Relaxed structures from a DFT study of (benzene)(1,3-cyclohexadiene)ruthenium adsorbed on amorphous SiO2 with 2.1 OSiMe3 and 2.1 OH per nm²

They can include metastable forms and reference structures, such as a clean host or a free molecule. Learned potentials proposed many of the starting structures, and made any amorphous part.

A slab (C21H50O60RuSi32), relaxed in r2SCAN+rVV10 with the first 34 atoms held:
164
Lattice="12.0481 0 0 -0.1842 12.0409 0 0 0 35" pbc="T T F"
H 6.495 8.504 5
H 1.397 2.37 5.221
H 5.891 4.253 5.189
H 11.44 11.547 5.236
O 0.269 11.591 5.618
O 0.771 2.226 5.933
O 8.161 3.645 6.092
H 10.633 4.226 6.212
Si 6.606 3.958 6.436
Si 6.571 8.685 6.449
Si 0.771 0.764 6.654
O 7.192 10.182 6.744
H 2.94 4.14 6.884
Si 9.444 3.98 7.027
O 5.941 2.668 7.147
O 7.549 7.546 7.092
O 5.076 8.57 7.086
O 2.237 0.405 7.21
O 6.488 5.182 7.481
O 9.145 0.083 7.704
O 11.695 0.874 7.784
O 9.067 5.368 7.81
O 3.884 10.753 7.875
O 9.703 2.679 7.951
Si 7.654 6.183 7.968
Si 7.948 10.878 8
Si 3.326 0.06 8.346
Si 10.2 1.178 8.301
Si 4.285 9.267 8.312
O 8.806 9.659 8.647
O 2.967 8.441 8.835
O 6.863 11.426 9.101
O 5.329 9.28 9.562
O 2.308 11.819 9.685
Si 3.009 4.298 8.331
O 3.001 5.894 8.46
O 4.472 1.165 8.662
Si 5.363 2.518 8.669
O 4.381 3.749 8.986
O 1.803 3.596 9.159
O 7.321 6.437 9.529
Si 2.845 7.02 9.577
O 6.525 2.627 9.816
O 10.328 1.086 9.907
Si 9.207 9.475 10.211
O 1.407 6.79 10.291
O 10.689 10.019 10.473
O 11.733 3.248 10.556
O 4.141 7.021 10.57
Si 1.3 3.315 10.678
O 9.009 7.967 10.722
Si 7.103 11.475 10.7
O 9.042 3.163 10.783
Si 10.453 2.346 10.932
Si 4.966 8.392 10.906
Si 7.602 2.442 11.017
Si 7.666 7.08 10.965
Si 2.014 0.296 11.138
O 7.909 0.857 11.089
O 8.196 10.37 11.104
O 1.978 1.928 11.22
O 0.326 11.829 11.366
O 6.413 7.995 11.493
O 1.682 4.577 11.651
O 5.849 11.232 11.691
Si 1.155 6.123 11.759
O 3.956 9.237 11.843
Si 11.424 10.606 11.786
O 7.952 6.012 12.126
O 11.69 6.155 12.344
O 0.26 9.36 12.308
O 2.767 11.625 12.263
O 10.717 1.822 12.428
O 7.139 2.791 12.538
O 1.94 7.178 12.732
Si 3.356 10.266 12.937
O 10.349 11.234 12.853
Si 1.141 8.473 13.345
Si 5.95 11.212 13.334
H 8.001 10.318 13.42
Si 10.314 0.695 13.508
Si 8.236 6.325 13.716
O 6.219 0.687 13.839
Si 7.364 1.823 13.839
O 9.685 7.067 13.804
O 8.759 0.993 13.876
Si 11.213 6.57 13.872
O 2.266 9.508 13.87
O 7.143 10.234 13.855
O 4.568 10.645 13.93
H 7.056 8.221 14.14
O 7.089 7.275 14.34
O 0.076 7.848 14.383
O 8.389 4.975 14.555
O 11.213 0.811 14.826
H 7.713 4.318 14.774
O 11.46 5.342 14.857
H 4.605 8.079 14.931
H 4.112 1.781 15.238
O 7.127 2.698 15.173
H 10.618 9.71 15.291
H 4.185 3.524 15.51
H 1.41 11.053 15.53
H 4.994 5.789 15.761
H 9.203 10.623 15.835
C 4.237 7.8 15.909
C 4.377 2.55 15.967
H 0.93 3.022 16.01
C 10.247 10.386 16.064
Si 11.248 11.948 16.214
H 1.967 4.432 16.256
H 1.764 0.521 16.437
C 4.452 6.489 16.384
H 3.54 9.789 16.422
C 1.022 11.623 16.375
Si 6.145 2.371 16.507
H 9.809 3.396 16.511
Si 11.647 5.047 16.483
H 5.85 11.916 16.469
C 1.072 3.92 16.617
H 7.478 9.233 16.63
H 3.697 2.452 16.817
H 7.748 6.742 16.844
C 3.654 8.767 16.762
H 0.792 7.163 17.023
H 10.246 9.838 17.009
C 6.471 0.641 17.113
C 10.09 4.263 17.113
H 9.27 4.981 17.059
H 7.539 0.432 17.215
H 11.09 7.336 17.22
H 1.229 11.048 17.282
C 11.936 6.658 17.37
H 6.548 4.636 17.467
H 9.791 1.179 17.578
H 1.26 3.613 17.649
C 7.268 8.705 17.553
C 10.838 0.887 17.677
C 3.999 6.097 17.679
C 7.449 7.295 17.732
H 11.424 1.797 17.818
C 6.624 3.6 17.806
Ru 5.35 7.854 17.862
H 4.154 5.087 18.032
H 6.025 0.527 18.105
H 7.653 3.431 18.128
C 3.205 8.391 18.055
H 10.198 3.946 18.154
H -0.012 6.489 18.446
C 3.374 7.056 18.503
H 10.93 0.283 18.584
H 6.354 10.387 18.63
H 5.982 3.495 18.685
H 2.773 9.13 18.718
C 6.639 9.343 18.663
C 8.014 6.793 19.048
H 7.959 5.703 19.082
H 9.082 7.045 19.107
H 3.07 6.786 19.507
C 6.271 8.451 19.722
C 7.246 7.406 20.224
H 5.615 8.866 20.486
H 6.687 6.633 20.758
H 7.934 7.85 20.957

A slab (C21H50O60RuSi32), relaxed in r2SCAN+rVV10 with the first 34 atoms held:
164
Lattice="12.0481 0 0 -0.1842 12.0409 0 0 0 35" pbc="T T F"
H 6.495 8.504 5
H 1.397 2.37 5.221
H 5.891 4.253 5.189
H 11.44 11.547 5.236
O 0.269 11.591 5.618
O 0.771 2.226 5.933
O 8.161 3.645 6.092
H 10.633 4.226 6.212
Si 6.606 3.958 6.436
Si 6.571 8.685 6.449
Si 0.771 0.764 6.654
O 7.192 10.182 6.744
H 2.94 4.14 6.884
Si 9.444 3.98 7.027
O 5.941 2.668 7.147
O 7.549 7.546 7.092
O 5.076 8.57 7.086
O 2.237 0.405 7.21
O 6.488 5.182 7.481
O 9.145 0.083 7.704
O 11.695 0.874 7.784
O 9.067 5.368 7.81
O 3.884 10.753 7.875
O 9.703 2.679 7.951
Si 7.654 6.183 7.968
Si 7.948 10.878 8
Si 3.326 0.06 8.346
Si 10.2 1.178 8.301
Si 4.285 9.267 8.312
O 8.806 9.659 8.647
O 2.967 8.441 8.835
O 6.863 11.426 9.101
O 5.329 9.28 9.562
O 2.308 11.819 9.685
Si 3.009 4.296 8.331
O 3 5.892 8.461
O 4.471 1.164 8.66
Si 5.362 2.517 8.666
O 4.382 3.749 8.987
O 1.802 3.59 9.154
O 7.311 6.455 9.521
Si 2.843 7.02 9.576
O 6.531 2.617 9.8
O 10.337 1.099 9.905
Si 9.196 9.483 10.216
O 1.405 6.784 10.293
O 10.665 10.045 10.5
O 11.737 3.263 10.563
O 4.139 7.021 10.57
Si 1.305 3.314 10.676
O 9.008 7.973 10.726
Si 7.096 11.489 10.7
O 9.037 3.172 10.785
Si 10.452 2.36 10.931
Si 4.968 8.389 10.908
Si 7.602 2.437 11.007
Si 7.67 7.079 10.959
Si 2.009 0.294 11.136
O 7.939 0.857 11.073
O 8.163 10.356 11.109
O 1.978 1.926 11.219
O 0.32 11.835 11.37
O 6.408 7.968 11.519
O 1.713 4.573 11.644
O 5.834 11.288 11.688
Si 1.173 6.112 11.763
Si 11.409 10.627 11.812
O 3.97 9.238 11.851
O 7.982 5.974 12.074
O 0.235 9.369 12.328
O 2.758 11.617 12.258
O 10.713 1.834 12.424
O 11.717 6.102 12.375
O 7.086 2.771 12.509
O 1.943 7.191 12.722
Si 3.355 10.266 12.94
O 10.352 11.265 12.891
Si 1.138 8.479 13.344
H 7.93 10.231 13.256
Si 5.942 11.24 13.334
Si 10.299 0.734 13.527
Si 8.345 6.077 13.664
Si 7.34 1.846 13.84
O 9.697 6.979 13.811
O 7.144 10.268 13.816
O 6.205 0.703 13.882
O 8.746 1.048 13.884
Si 11.247 6.532 13.898
O 2.263 9.508 13.871
O 4.559 10.676 13.922
H 4.184 2.794 14.065
H 4.737 4.471 14.193
H 6.718 7.557 14.198
O 8.71 4.643 14.267
O 0.085 7.832 14.381
O 7.117 6.734 14.498
H 8.055 4.097 14.737
O 11.181 0.905 14.844
C 4.401 3.603 14.768
O 11.532 5.345 14.929
H 1.842 11.772 15.067
O 7.106 2.756 15.154
H 11.256 9.913 15.23
H 3.463 3.874 15.258
H 4.736 8.425 15.28
H 1.98 1.355 15.757
H 7.819 8.937 15.779
C 1.683 0.317 15.922
Si 5.685 3.09 16.01
Si 11.892 0.15 16.143
H 2.64 7.12 16.116
C 11.162 10.42 16.19
H 4.924 0.743 16.257
H 4.155 6.258 16.299
C 4.361 8.39 16.301
H 3.899 10.564 16.285
H 1.146 3.333 16.42
H 9.917 3.269 16.48
H 10.115 10.347 16.498
Si 11.534 5.15 16.579
H 6.407 5.368 16.63
H 7.414 11.232 16.626
H 1.925 4.888 16.743
C 3.6 7.129 16.656
C 7.644 9.089 16.834
C 3.93 9.641 16.847
H 2.03 11.989 16.803
C 5.184 1.557 16.936
H 9.132 4.786 16.911
H 11.754 9.854 16.914
C 1.067 4.26 16.992
C 10.025 4.18 17.071
H 0.311 7.421 17.146
H 10.598 7.393 17.082
C 6.142 4.458 17.173
H 7.812 6.978 17.33
C 7.41 10.396 17.317
C 11.479 6.825 17.394
H 5.989 1.21 17.589
H 4.312 1.761 17.563
C 11.329 0.974 17.712
C 7.637 7.972 17.718
H 10.238 0.981 17.78
H 11.68 2.001 17.808
H 6.986 4.165 17.803
H 5.305 4.704 17.83
Ru 5.694 9.054 17.877
H 10.064 3.904 18.128
H 1.132 4.013 18.054
C 3.377 7.058 18.171
C 3.671 9.595 18.247
H 2.312 6.926 18.409
H 11.434 6.722 18.482
H 11.708 0.407 18.567
H 3.89 6.19 18.596
C 7.09 10.587 18.682
C 3.907 8.311 18.839
H 3.434 10.49 18.814
C 7.348 8.172 19.08
H 6.859 11.577 19.057
C 7.061 9.477 19.564
H 7.288 7.323 19.75
H 3.91 8.279 19.927
H 6.787 9.621 20.601

A slab (C21H50O60RuSi32), relaxed in r2SCAN+rVV10 with the first 34 atoms held:
164
Lattice="12.0481 0 0 -0.1842 12.0409 0 0 0 35" pbc="T T F"
H 6.495 8.504 5
H 1.397 2.37 5.221
H 5.891 4.253 5.189
H 11.44 11.547 5.236
O 0.269 11.591 5.618
O 0.771 2.226 5.933
O 8.161 3.645 6.092
H 10.633 4.226 6.212
Si 6.606 3.958 6.436
Si 6.571 8.685 6.449
Si 0.771 0.764 6.654
O 7.192 10.182 6.744
H 2.94 4.14 6.884
Si 9.444 3.98 7.027
O 5.941 2.668 7.147
O 7.549 7.546 7.092
O 5.076 8.57 7.086
O 2.237 0.405 7.21
O 6.488 5.182 7.481
O 9.145 0.083 7.704
O 11.695 0.874 7.784
O 9.067 5.368 7.81
O 3.884 10.753 7.875
O 9.703 2.679 7.951
Si 7.654 6.183 7.968
Si 7.948 10.878 8
Si 3.326 0.06 8.346
Si 10.2 1.178 8.301
Si 4.285 9.267 8.312
O 8.806 9.659 8.647
O 2.967 8.441 8.835
O 6.863 11.426 9.101
O 5.329 9.28 9.562
O 2.308 11.819 9.685
Si 3.012 4.298 8.331
O 3.007 5.894 8.459
O 4.471 1.164 8.66
Si 5.363 2.516 8.667
O 4.384 3.749 8.988
O 1.806 3.6 9.162
O 7.318 6.437 9.527
Si 2.847 7.02 9.576
O 6.527 2.614 9.811
O 10.334 1.093 9.906
Si 9.205 9.473 10.211
O 1.408 6.788 10.29
O 10.683 10.021 10.48
O 11.733 3.259 10.554
O 4.14 7.021 10.571
Si 1.301 3.319 10.679
O 9.011 7.964 10.718
Si 7.103 11.478 10.7
O 9.037 3.167 10.783
Si 10.452 2.356 10.928
Si 4.969 8.39 10.907
Si 7.603 2.433 11.013
Si 7.67 7.075 10.963
Si 2.011 0.296 11.137
O 7.931 0.851 11.084
O 8.182 10.357 11.103
O 1.976 1.929 11.221
O 0.322 11.833 11.365
O 6.414 7.984 11.498
O 1.686 4.58 11.655
O 5.846 11.259 11.692
Si 1.159 6.127 11.76
O 3.963 9.239 11.845
Si 11.414 10.617 11.792
O 7.974 6.001 12.115
O 0.249 9.375 12.329
O 2.762 11.622 12.262
O 10.717 1.837 12.425
O 11.696 6.158 12.351
O 7.114 2.772 12.526
O 1.941 7.191 12.727
O 10.327 11.255 12.84
Si 3.357 10.266 12.938
H 7.981 10.262 13.349
Si 5.954 11.213 13.336
Si 1.142 8.482 13.351
Si 10.31 0.713 13.506
Si 8.277 6.278 13.707
Si 7.354 1.832 13.849
O 9.698 7.072 13.806
O 7.141 10.217 13.825
O 6.232 0.678 13.873
O 8.767 1.039 13.902
H 4.429 3.712 13.944
Si 11.226 6.569 13.883
O 2.273 9.508 13.879
O 4.569 10.653 13.927
H 6.989 8.087 14.137
O 7.085 7.153 14.364
O 0.091 7.844 14.395
O 8.514 4.916 14.503
H 5.311 5.141 14.507
H 7.866 4.232 14.727
O 11.233 0.814 14.808
C 4.732 4.272 14.834
O 11.486 5.34 14.862
O 7.104 2.746 15.153
H 10.775 9.705 15.226
H 3.821 4.651 15.304
H 4.547 8.319 15.461
H 4.33 1.172 15.666
H 9.275 10.488 15.747
H 1.437 11.171 15.678
H 0.598 2.745 15.788
Si 5.715 3.205 16
H 1.907 3.91 15.988
C 10.331 10.341 15.992
H 7.406 9.166 16.16
Si 11.207 11.961 16.212
C 0.962 3.565 16.412
H 3.921 10.535 16.392
C 4.769 1.69 16.52
Si 11.765 4.949 16.452
C 4.236 8.398 16.496
C 0.976 11.717 16.505
H 1.685 0.626 16.62
H 9.718 3.58 16.67
H 7.968 6.866 16.848
H 4.514 6.278 16.901
H 1.337 6.784 16.897
H 10.356 9.787 16.935
C 3.89 9.659 17.026
H 5.406 0.98 17.055
H 3.956 1.98 17.192
C 10.162 4.412 17.22
H 6.823 5.083 17.163
H 9.446 5.235 17.207
H 9.345 7.865 17.248
C 7.443 8.885 17.208
C 0.4 6.438 17.338
C 4.233 7.235 17.315
H 11.743 7.272 17.309
H 9.549 1.095 17.362
H 1.166 3.174 17.412
H 1.14 11.126 17.409
C 6.341 4.15 17.467
C 8.294 7.673 17.509
C 10.587 0.854 17.605
H 11.102 1.788 17.833
H 7.263 11.004 17.867
H 7.073 3.561 18.026
H 5.528 4.409 18.15
C 7.313 9.957 18.15
Ru 5.557 8.75 18.232
H 10.304 4.104 18.259
H 0.593 6.206 18.389
C 3.606 9.783 18.41
H 10.58 0.239 18.509
C 3.888 7.364 18.682
H 3.391 10.757 18.832
C 8.151 7.271 18.981
H 7.901 6.211 19.07
C 3.559 8.626 19.231
H 3.925 6.495 19.329
H 9.101 7.408 19.517
C 7.086 9.529 19.489
C 7.065 8.103 19.639
H 3.341 8.716 20.287
H 6.859 10.232 20.284
H 6.72 7.73 20.602

A slab (C21H50O60RuSi32), relaxed in r2SCAN+rVV10 with the first 34 atoms held:
164
Lattice="12.0481 0 0 -0.1842 12.0409 0 0 0 35" pbc="T T F"
H 6.495 8.504 5
H 1.397 2.37 5.221
H 5.891 4.253 5.189
H 11.44 11.547 5.236
O 0.269 11.591 5.618
O 0.771 2.226 5.933
O 8.161 3.645 6.092
H 10.633 4.226 6.212
Si 6.606 3.958 6.436
Si 6.571 8.685 6.449
Si 0.771 0.764 6.654
O 7.192 10.182 6.744
H 2.94 4.14 6.884
Si 9.444 3.98 7.027
O 5.941 2.668 7.147
O 7.549 7.546 7.092
O 5.076 8.57 7.086
O 2.237 0.405 7.21
O 6.488 5.182 7.481
O 9.145 0.083 7.704
O 11.695 0.874 7.784
O 9.067 5.368 7.81
O 3.884 10.753 7.875
O 9.703 2.679 7.951
Si 7.654 6.183 7.968
Si 7.948 10.878 8
Si 3.326 0.06 8.346
Si 10.2 1.178 8.301
Si 4.285 9.267 8.312
O 8.806 9.659 8.647
O 2.967 8.441 8.835
O 6.863 11.426 9.101
O 5.329 9.28 9.562
O 2.308 11.819 9.685
Si 3.015 4.296 8.33
O 3.018 5.893 8.449
O 4.472 1.163 8.66
Si 5.364 2.514 8.667
O 4.385 3.746 8.989
O 1.807 3.599 9.159
O 7.327 6.428 9.535
Si 2.85 7.016 9.566
O 6.532 2.614 9.805
O 10.335 1.094 9.908
Si 9.204 9.472 10.21
O 1.404 6.776 10.263
O 10.687 10.011 10.479
O 11.734 3.26 10.556
O 4.138 7.019 10.567
Si 1.302 3.316 10.676
O 9.007 7.965 10.723
Si 7.102 11.481 10.699
O 9.038 3.169 10.784
Si 10.453 2.357 10.931
Si 4.962 8.392 10.905
Si 7.602 2.437 11.012
Si 7.664 7.079 10.971
Si 2.01 0.29 11.14
O 7.929 0.855 11.089
O 8.184 10.361 11.1
O 1.97 1.923 11.22
O 0.323 11.819 11.373
O 6.407 7.99 11.495
O 1.692 4.579 11.647
Si 1.161 6.126 11.738
O 5.844 11.26 11.687
O 3.951 9.241 11.835
Si 11.399 10.616 11.798
O 7.959 6.035 12.156
O 11.699 6.154 12.331
O 2.76 11.62 12.266
O 10.715 1.843 12.431
O 0.203 9.373 12.378
O 7.108 2.791 12.518
O 1.944 7.201 12.691
O 10.29 11.267 12.815
Si 3.36 10.263 12.94
H 7.988 10.307 13.288
Si 5.952 11.224 13.333
Si 1.145 8.473 13.352
Si 10.283 0.717 13.502
Si 8.271 6.361 13.737
Si 7.328 1.855 13.848
O 9.731 7.082 13.816
O 7.173 10.255 13.807
O 6.217 0.693 13.858
O 8.749 1.072 13.905
Si 11.245 6.543 13.87
O 2.273 9.501 13.876
O 4.576 10.646 13.918
H 7.09 8.269 14.133
O 7.156 7.336 14.385
O 0.135 7.788 14.409
H 4.464 4.422 14.554
O 8.42 5.029 14.606
H 7.781 4.309 14.713
O 11.198 0.77 14.812
O 11.476 5.287 14.821
H 10.739 9.749 14.939
O 7.066 2.782 15.135
H 5.629 5.491 15.333
H 4.087 1.546 15.357
C 4.951 4.652 15.506
H 0.624 2.667 15.661
H 1.448 11.142 15.678
H 1.938 3.835 15.817
H 5.754 9.354 15.906
H 9.325 10.235 15.882
C 10.418 10.2 15.877
Si 5.8 3.144 16.194
H 4.174 4.997 16.195
Si 11.191 11.865 16.178
C 4.611 1.724 16.299
C 1.011 3.482 16.277
Si 11.811 4.854 16.387
H 7.435 11.168 16.409
C 0.962 11.684 16.493
H 1.644 0.609 16.597
H 5.114 0.798 16.585
H 9.753 3.503 16.633
H 3.708 10.769 16.631
H 8.999 7.836 16.711
H 10.724 9.516 16.673
H 1.383 6.691 16.825
C 5.659 9.893 16.844
H 6.809 6.716 16.867
H 3.86 1.946 17.063
C 6.667 10.875 17.118
C 10.226 4.315 17.189
H 9.521 5.149 17.213
H 9.473 0.922 17.302
H 1.258 3.079 17.263
C 0.466 6.326 17.293
H 11.8 7.154 17.311
H 3.708 9.139 17.267
C 4.236 10.095 17.318
H 1.144 11.115 17.409
C 10.5 0.673 17.584
C 8.489 7.798 17.667
C 6.603 3.461 17.835
H 7.341 4.263 17.779
C 7.239 7.15 17.76
H 10.999 1.596 17.882
H 7.109 2.56 18.191
H 10.387 3.982 18.218
H 0.693 6.063 18.329
Ru 6.937 9.226 18.437
H 10.452 0.014 18.456
C 6.67 11.338 18.466
H 5.858 3.741 18.584
H 9.942 9.032 18.718
C 4.229 10.644 18.75
C 9.005 8.492 18.791
H 3.746 11.631 18.787
H 7.445 11.999 18.843
H 5.557 6.635 19.049
C 6.519 7.126 18.986
C 5.649 10.746 19.279
H 3.648 9.994 19.409
C 8.314 8.448 20.029
C 7.07 7.781 20.114
H 5.727 10.925 20.35
H 8.704 8.977 20.889
H 6.511 7.814 21.041

A slab (C9H36O60Si32), relaxed in r2SCAN+rVV10 with the first 34 atoms held:
137
Lattice="12.0481 0 0 -0.1842 12.0409 0 0 0 31" pbc="T T F"
H 6.495 8.504 5
H 1.397 2.37 5.221
H 5.891 4.253 5.189
H 11.44 11.547 5.236
O 0.269 11.591 5.618
O 0.771 2.226 5.933
O 8.161 3.645 6.092
H 10.633 4.226 6.212
Si 6.606 3.958 6.436
Si 6.571 8.685 6.449
Si 0.771 0.764 6.654
O 7.192 10.182 6.744
H 2.94 4.14 6.884
Si 9.444 3.98 7.027
O 5.941 2.668 7.147
O 7.549 7.546 7.092
O 5.076 8.57 7.086
O 2.237 0.405 7.21
O 6.488 5.182 7.481
O 9.145 0.083 7.704
O 11.695 0.874 7.784
O 9.067 5.368 7.81
O 3.884 10.753 7.875
O 9.703 2.679 7.951
Si 7.654 6.183 7.968
Si 7.948 10.878 8
Si 3.326 0.06 8.346
Si 10.2 1.178 8.301
Si 4.285 9.267 8.312
O 8.806 9.659 8.647
O 2.967 8.441 8.835
O 6.863 11.426 9.101
O 5.329 9.28 9.562
O 2.308 11.819 9.685
Si 3.014 4.295 8.331
O 3.02 5.892 8.45
O 4.473 1.162 8.661
Si 5.366 2.514 8.669
O 4.384 3.744 8.99
O 1.806 3.6 9.161
O 7.322 6.434 9.531
Si 2.854 7.016 9.567
O 6.53 2.616 9.813
O 10.33 1.087 9.907
Si 9.205 9.47 10.21
O 1.411 6.78 10.267
O 10.688 10.013 10.469
O 11.733 3.247 10.558
O 4.143 7.019 10.567
Si 1.3 3.312 10.678
O 9.008 7.963 10.722
Si 7.102 11.474 10.7
O 9.04 3.16 10.796
Si 10.453 2.345 10.937
Si 4.965 8.392 10.906
Si 7.601 2.432 11.021
Si 7.664 7.079 10.968
Si 2.012 0.291 11.14
O 7.923 0.849 11.09
O 8.188 10.359 11.102
O 1.978 1.925 11.222
O 0.321 11.829 11.363
O 6.411 7.994 11.496
O 1.679 4.577 11.651
Si 1.154 6.125 11.736
O 5.846 11.246 11.691
O 3.952 9.239 11.837
Si 11.415 10.61 11.783
O 7.951 6.02 12.138
O 11.684 6.175 12.305
O 0.249 9.369 12.321
O 2.758 11.615 12.268
O 10.722 1.82 12.433
O 7.114 2.774 12.534
O 1.937 7.181 12.709
O 10.321 11.237 12.83
Si 3.358 10.259 12.943
Si 1.143 8.473 13.337
H 7.985 10.274 13.345
Si 5.952 11.205 13.335
Si 10.299 0.691 13.504
Si 8.26 6.314 13.726
Si 11.23 6.561 13.845
O 9.706 7.064 13.804
O 7.15 10.222 13.828
O 6.227 0.671 13.867
O 8.758 1.027 13.893
Si 7.345 1.826 13.852
O 2.273 9.492 13.876
O 4.572 10.638 13.928
H 7.032 8.173 14.159
O 7.122 7.241 14.399
O 0.092 7.83 14.38
O 8.459 4.953 14.538
H 7.785 4.282 14.719
O 11.206 0.76 14.821
O 11.509 5.308 14.789
O 7.106 2.735 15.157
H 10.548 9.677 15.205
H 4.044 1.923 15.252
H 4.957 4.92 15.329
H 0.679 2.681 15.614
H 1.347 10.934 15.623
H 1.984 3.864 15.758
H 9.127 10.534 15.814
C 10.181 10.316 16.01
C 4.561 1.783 16.204
C 1.064 3.501 16.225
Si 11.176 11.878 16.206
H 4.86 0.735 16.265
C 5.429 4.713 16.294
Si 11.866 4.876 16.347
Si 5.995 2.948 16.404
H 6.249 5.424 16.412
C 0.938 11.536 16.437
H 1.691 0.426 16.482
H 9.818 3.53 16.598
H 1.476 6.673 16.774
H 10.222 9.73 16.933
H 3.837 1.973 17.002
H 4.691 4.924 17.072
H 1.327 3.101 17.208
C 10.28 4.345 17.158
H 9.57 5.175 17.169
C 0.548 6.338 17.244
H 11.907 7.185 17.254
H 1.114 10.99 17.368
H 9.661 1.133 17.459
C 10.693 0.822 17.635
H 11.284 1.72 17.816
H 7.218 1.566 18.049
C 6.901 2.61 17.99
H 7.788 3.239 18.085
H 10.438 4.012 18.186
H 0.772 6.076 18.281
H 10.709 0.22 18.548
H 6.255 2.806 18.85
